Relaxed structures from a DFT study of CNC(CH2)NC adsorbed on Co(0001)

They can include metastable forms and reference structures, such as a clean host or a free molecule. Learned potentials proposed many of the starting structures, and made any amorphous part.

A slab (C4Co64H2N2, net moment 101.6 μB), relaxed in rev-vdW-DF2 with the first 32 atoms held:
72
Lattice="9.913 0 0 -4.9565 8.5849 0 0 0 25" pbc="T T F"
Co 0 1.431 6
Co 2.478 1.431 6
Co 4.957 1.431 6
Co 7.435 1.431 6
Co -1.239 3.577 6
Co 1.239 3.577 6
Co 3.717 3.577 6
Co 6.196 3.577 6
Co -2.478 5.723 6
Co 0 5.723 6
Co 2.478 5.723 6
Co 4.957 5.723 6
Co -3.717 7.87 6
Co -1.239 7.87 6
Co 1.239 7.87 6
Co 3.717 7.87 6
Co 1.239 0.715 8.001
Co 3.717 0.715 8.001
Co 6.196 0.715 8.001
Co 8.674 0.715 8.001
Co 0 2.862 8.001
Co 2.478 2.862 8.001
Co 4.957 2.862 8.001
Co 7.435 2.862 8.001
Co -1.239 5.008 8.001
Co 1.239 5.008 8.001
Co 3.717 5.008 8.001
Co 6.196 5.008 8.001
Co -2.478 7.154 8.001
Co 0 7.154 8.001
Co 2.478 7.154 8.001
Co 4.957 7.154 8.001
Co 0.008 1.421 10.031
Co 2.48 1.425 10.03
Co 4.963 1.431 10.03
Co 7.449 1.424 10.045
Co -1.236 3.573 10.032
Co 3.723 3.562 10.007
Co 6.202 3.585 10.045
Co -2.477 5.728 10.032
Co 4.966 5.73 10.039
Co -3.709 7.869 10.022
Co -1.24 7.865 10.032
Co 1.232 7.874 10.007
Co 3.731 7.866 10.038
Co 1.243 3.592 10.053
Co 0.021 5.71 10.053
Co 2.463 5.709 10.061
Co 2.469 2.831 11.947
Co 3.699 4.909 11.947
Co -0.031 7.154 11.947
Co 2.385 7.182 11.945
Co 1.256 0.721 11.972
Co 3.716 0.712 11.967
Co 6.182 0.738 11.962
Co 4.975 2.833 11.964
Co -0.006 2.855 11.968
Co 7.442 2.86 11.973
Co -1.244 5 11.967
Co -2.461 7.159 11.975
Co 8.687 0.743 12.071
Co 6.235 4.998 12.068
Co 5.003 7.174 12.104
Co 1.211 4.987 12.166
C 4.962 5.69 13.242
C 3.695 7.88 13.242
N 3.98 5.185 13.977
N 2.763 7.278 13.969
C 2.781 5.888 14.085
C 1.553 5.173 14.255
H 1.65 4.16 14.654
H 0.719 5.757 14.654

A slab (C4Co64H2N2, net moment 102.6 μB), relaxed in rev-vdW-DF2 with the first 32 atoms held:
72
Lattice="9.913 0 0 -4.9565 8.5849 0 0 0 25" pbc="T T F"
Co 0 1.431 6
Co 2.478 1.431 6
Co 4.957 1.431 6
Co 7.435 1.431 6
Co -1.239 3.577 6
Co 1.239 3.577 6
Co 3.717 3.577 6
Co 6.196 3.577 6
Co -2.478 5.723 6
Co 0 5.723 6
Co 2.478 5.723 6
Co 4.957 5.723 6
Co -3.717 7.87 6
Co -1.239 7.87 6
Co 1.239 7.87 6
Co 3.717 7.87 6
Co 1.239 0.715 8.001
Co 3.717 0.715 8.001
Co 6.196 0.715 8.001
Co 8.674 0.715 8.001
Co 0 2.862 8.001
Co 2.478 2.862 8.001
Co 4.957 2.862 8.001
Co 7.435 2.862 8.001
Co -1.239 5.008 8.001
Co 1.239 5.008 8.001
Co 3.717 5.008 8.001
Co 6.196 5.008 8.001
Co -2.478 7.154 8.001
Co 0 7.154 8.001
Co 2.478 7.154 8.001
Co 4.957 7.154 8.001
Co 0.007 1.427 10.029
Co 2.483 1.428 10.028
Co 4.959 1.427 10.033
Co 7.444 1.425 10.033
Co -1.231 3.575 10.031
Co 1.244 3.575 10.037
Co 3.721 3.574 10.032
Co 6.202 3.577 10.025
Co -2.472 5.722 10.034
Co 0.006 5.723 10.039
Co 2.486 5.723 10.039
Co 4.964 5.72 10.033
Co -3.71 7.868 10.03
Co -1.233 7.876 10.049
Co 3.724 7.875 10.05
Co 1.245 7.868 10.055
Co 1.243 0.709 11.968
Co 3.728 0.714 12.049
Co -0.001 2.847 11.974
Co 2.486 2.848 11.974
Co 4.965 2.866 11.969
Co 7.434 2.866 11.968
Co -1.24 4.993 11.969
Co 1.243 4.995 11.971
Co 3.728 4.993 11.969
Co 6.2 5.001 11.968
Co -2.488 7.144 11.973
Co -0.017 7.12 12.014
Co 2.505 7.119 12.014
Co 4.976 7.143 11.972
Co 6.2 0.706 12.067
Co 8.673 0.71 12.052
C 4.897 0.075 13.375
C 7.498 0.071 13.373
N 0.046 8.323 14.583
N 2.441 8.317 14.581
C 1.243 8.179 15.283
C 1.244 7.891 16.608
H 0.302 7.779 17.138
H 2.187 7.775 17.136

A slab (C4Co64H2N2, net moment 101.5 μB), relaxed in rev-vdW-DF2 with the first 32 atoms held:
72
Lattice="9.913 0 0 -4.9565 8.5849 0 0 0 25" pbc="T T F"
Co 0 1.431 6
Co 2.478 1.431 6
Co 4.957 1.431 6
Co 7.435 1.431 6
Co -1.239 3.577 6
Co 1.239 3.577 6
Co 3.717 3.577 6
Co 6.196 3.577 6
Co -2.478 5.723 6
Co 0 5.723 6
Co 2.478 5.723 6
Co 4.957 5.723 6
Co -3.717 7.87 6
Co -1.239 7.87 6
Co 1.239 7.87 6
Co 3.717 7.87 6
Co 1.239 0.715 8.001
Co 3.717 0.715 8.001
Co 6.196 0.715 8.001
Co 8.674 0.715 8.001
Co 0 2.862 8.001
Co 2.478 2.862 8.001
Co 4.957 2.862 8.001
Co 7.435 2.862 8.001
Co -1.239 5.008 8.001
Co 1.239 5.008 8.001
Co 3.717 5.008 8.001
Co 6.196 5.008 8.001
Co -2.478 7.154 8.001
Co 0 7.154 8.001
Co 2.478 7.154 8.001
Co 4.957 7.154 8.001
Co 0.006 1.427 10.023
Co 2.486 1.432 10.022
Co 4.97 1.417 10.03
Co 7.437 1.431 10.034
Co -1.238 3.575 10.034
Co 1.237 3.581 10.028
Co 3.716 3.603 10.03
Co 6.201 3.574 10.04
Co -2.46 5.718 10.03
Co 0.001 5.724 10.027
Co 4.933 5.711 10.031
Co -3.714 7.863 10.022
Co -1.231 7.865 10.027
Co 1.239 7.868 10.028
Co 3.713 7.869 10.028
Co 2.491 5.716 10.061
Co 4.867 2.821 11.937
Co 2.446 2.856 11.95
Co 6.187 5.106 11.937
Co 4.946 7.185 11.95
Co 1.246 0.712 11.96
Co 3.704 0.689 11.959
Co 8.697 0.71 11.968
Co 0.016 2.844 11.968
Co 1.229 5.01 11.972
Co -2.462 7.179 11.959
Co 0.005 7.151 11.966
Co 2.471 7.163 11.972
Co 6.229 0.711 12.071
Co 7.482 2.834 12.137
Co -1.218 4.981 12.07
Co 3.69 5.024 12.141
C 6.165 2.126 13.277
C -2.474 4.33 13.276
N 5.233 2.738 13.985
N 6.443 4.831 13.986
C 5.245 4.128 14.096
C 4.016 4.839 14.246
H 3.176 4.256 14.632
H 4.103 5.858 14.631

A slab (C4Co64H2N2, net moment 101.8 μB), relaxed in rev-vdW-DF2 with the first 32 atoms held:
72
Lattice="9.913 0 0 -4.9565 8.5849 0 0 0 25" pbc="T T F"
Co 0 1.431 6
Co 2.478 1.431 6
Co 4.957 1.431 6
Co 7.435 1.431 6
Co -1.239 3.577 6
Co 1.239 3.577 6
Co 3.717 3.577 6
Co 6.196 3.577 6
Co -2.478 5.723 6
Co 0 5.723 6
Co 2.478 5.723 6
Co 4.957 5.723 6
Co -3.717 7.87 6
Co -1.239 7.87 6
Co 1.239 7.87 6
Co 3.717 7.87 6
Co 1.239 0.715 8.001
Co 3.717 0.715 8.001
Co 6.196 0.715 8.001
Co 8.674 0.715 8.001
Co 0 2.862 8.001
Co 2.478 2.862 8.001
Co 4.957 2.862 8.001
Co 7.435 2.862 8.001
Co -1.239 5.008 8.001
Co 1.239 5.008 8.001
Co 3.717 5.008 8.001
Co 6.196 5.008 8.001
Co -2.478 7.154 8.001
Co 0 7.154 8.001
Co 2.478 7.154 8.001
Co 4.957 7.154 8.001
Co 0.008 1.432 10.034
Co 2.484 1.423 10.039
Co 4.962 1.427 10.034
Co 7.443 1.426 10.032
Co -1.23 3.58 10.03
Co 1.243 3.573 10.039
Co 3.721 3.575 10.044
Co 6.201 3.574 10.034
Co -2.472 5.721 10.04
Co 0.003 5.722 10.02
Co 2.483 5.722 10.039
Co 4.966 5.722 10.039
Co -3.713 7.867 10.039
Co -1.234 7.866 10.04
Co 1.241 7.86 10.03
Co 3.72 7.862 10.034
Co 1.24 0.698 11.977
Co 3.735 0.708 11.973
Co 6.208 0.705 11.967
Co 8.68 0.712 11.966
Co -0.012 2.844 12.043
Co 2.496 2.824 12.006
Co 4.969 2.855 11.969
Co 7.45 2.856 11.967
Co -1.239 5.012 11.972
Co 3.759 5.011 12.006
Co 6.211 4.996 11.973
Co -2.469 7.149 11.979
Co -0.004 7.152 11.972
Co 2.488 7.173 12.043
Co 4.972 7.162 11.977
Co 1.238 5.008 12.052
C 1.145 3.577 13.335
C 2.43 5.804 13.335
N 1.478 3.484 14.55
N 2.677 5.563 14.55
C 2.183 4.462 15.251
C 2.397 4.338 16.584
H 2.008 3.475 17.117
H 2.95 5.107 17.118

A slab (C4Co64H2N2, net moment 101.4 μB), relaxed in rev-vdW-DF2 with the first 32 atoms held:
72
Lattice="9.913 0 0 -4.9565 8.5849 0 0 0 25" pbc="T T F"
Co 0 1.431 6
Co 2.478 1.431 6
Co 4.957 1.431 6
Co 7.435 1.431 6
Co -1.239 3.577 6
Co 1.239 3.577 6
Co 3.717 3.577 6
Co 6.196 3.577 6
Co -2.478 5.723 6
Co 0 5.723 6
Co 2.478 5.723 6
Co 4.957 5.723 6
Co -3.717 7.87 6
Co -1.239 7.87 6
Co 1.239 7.87 6
Co 3.717 7.87 6
Co 1.239 0.715 8.001
Co 3.717 0.715 8.001
Co 6.196 0.715 8.001
Co 8.674 0.715 8.001
Co 0 2.862 8.001
Co 2.478 2.862 8.001
Co 4.957 2.862 8.001
Co 7.435 2.862 8.001
Co -1.239 5.008 8.001
Co 1.239 5.008 8.001
Co 3.717 5.008 8.001
Co 6.196 5.008 8.001
Co -2.478 7.154 8.001
Co 0 7.154 8.001
Co 2.478 7.154 8.001
Co 4.957 7.154 8.001
Co -0.002 1.434 10.029
Co 2.468 1.442 10.009
Co 4.961 1.431 10.04
Co 7.445 1.448 10.016
Co -1.23 3.584 10.03
Co 1.239 3.585 10.037
Co 6.193 3.567 10.047
Co 0.003 5.711 10.018
Co 2.473 5.711 10.05
Co 4.958 5.718 10.036
Co -3.702 7.859 10.044
Co -1.263 7.861 10.033
Co 1.267 7.886 9.998
Co 3.728 7.868 10.032
Co 3.736 3.566 10.059
Co -2.47 5.732 10.064
Co 1.195 0.728 11.943
Co 3.619 0.731 11.943
Co 0.06 7.208 11.878
Co 6.251 0.716 12.015
Co 8.666 0.718 11.965
Co -0.006 2.852 11.976
Co 2.451 2.893 11.965
Co 7.46 2.878 11.973
Co 3.721 4.986 11.983
Co 6.192 4.982 11.972
Co 4.956 7.139 11.973
Co 2.519 7.158 11.962
Co 4.963 2.832 12.131
Co -1.245 5.006 12.056
Co 1.25 5.003 12.093
Co -2.536 7.143 12.103
C -0.027 5.841 13.236
C 4.954 1.255 13.251
N 0.021 6.989 13.909
N 4.053 0.633 13.986
C -1.095 7.825 14.014
C -2.414 7.312 14.199
H -2.494 6.303 14.608
H -3.147 8.03 14.575
